Computed properties of RbNa2CuSe2 (I4mm)

RbNa2CuSe2 was built from RbLi2CuSe2 (I4mm; itself a constructed crystal) by replacing Li by Na.

PBEsol: plane-wave DFT (VASP), gave the structure
HSE06: hybrid DFT (VASP), at the PBEsol geometry
r2SCAN: meta-GGA DFT (VASP), relaxed for itself
B3LYP: hybrid DFT (VASP), at the PBEsol geometry

Computing times, on virtual CPUs of a shared Intel Xeon server
Method | k-points | One run
PBEsol (VASP) | 6×6×6 | 1.8 min on 1 CPU
r2SCAN (VASP) | 6×6×6 | 4.3 min on 2 CPUs
B3LYP (VASP) | 3×3×3 | 2.6 min on 2 CPUs
HSE06 (VASP) | 3×3×3 | 2.6 min on 2 CPUs
One run is the wall time to compute the 6-atom cell from scratch, at fixed geometry with those k-points, plus any analysis of its bands, orbitals and charges, which differs between methods.

A machine-learned potential finds that this structure, once disturbed, distorts and gains at least 16 meV per atom. The relaxed crystal lies within 0.1 Å of the higher symmetry I4/mmm. In a test of crystals so near a higher symmetry, about one in twenty had stopped over 1 meV per atom short of its minimum. The B3LYP k-mesh misses a band edge, which was reached by a step of 0.08 eV along the PBEsol bands. Optical values are for the mean permittivity over polarisations, from direct transitions, broadened by 0.1 eV or more, and lack excitons, local fields and phonons. They have a k-mesh of their own (10×10×10), which can leave them a few per cent off. For B3LYP they come from the transitions of PBEsol, all moved by the difference between the direct gaps, which can jump by a few tenths of an eV where that gap changes its k-point or its bands. For HSE06 they come from its own bands, often on a coarser mesh. The onset of absorption is not the band gap. In tests on known crystals, it was typically 23% too low in PBEsol and 8% too low in r2SCAN, but 9% too high with the hybrid HSE06. In tests on transparent crystals, the index at 589 nm was typically 11% too high in PBEsol and 6% too high in r2SCAN, and 3 or 4% off with the hybrid HSE06. B3LYP is a global hybrid with parameters that were fitted to molecules.

{"space_group": "I4mm (No. 107)", "abc_angstrom": [4.975, 4.975, 14.585], "angles": [90, 90, 90], "sites": [["Na", "4b", 0, 0.5, 0.255], ["Cu", "2a", 0, 0, 0.5051], ["Se", "2a", 0, 0, 0.6566], ["Se", "2a", 0, 0, 0.3536], ["Rb", "2a", 0, 0, 0.0043]]}

Property | PBEsol | HSE06 | r2SCAN | B3LYP
Band gap (eV) | 1.52 | 2.68 | 2.07 | 3.07
Formation energy (eV/atom) | −0.803 | n/a | −1.012 | n/a
Volume per atom (Å³) | 30.08 | n/a | 30.22 | n/a
Onset of strong absorption (10 per μm), in eV | 3.00 | 4.11 | 3.47 | 4.43
Reflectance at 589 nm (%) | 16.8 | 10.9 | 12.9 | 11.1
Refractive index at 589 nm | 2.39 | 1.98 | 2.12 | 2.00

In PBEsol the gap is indirect; the valence edge is mainly Se p and Cu d; the conduction edge is mainly Cu d and Se s.

At 0 K, PBEsol finds it unstable against strain.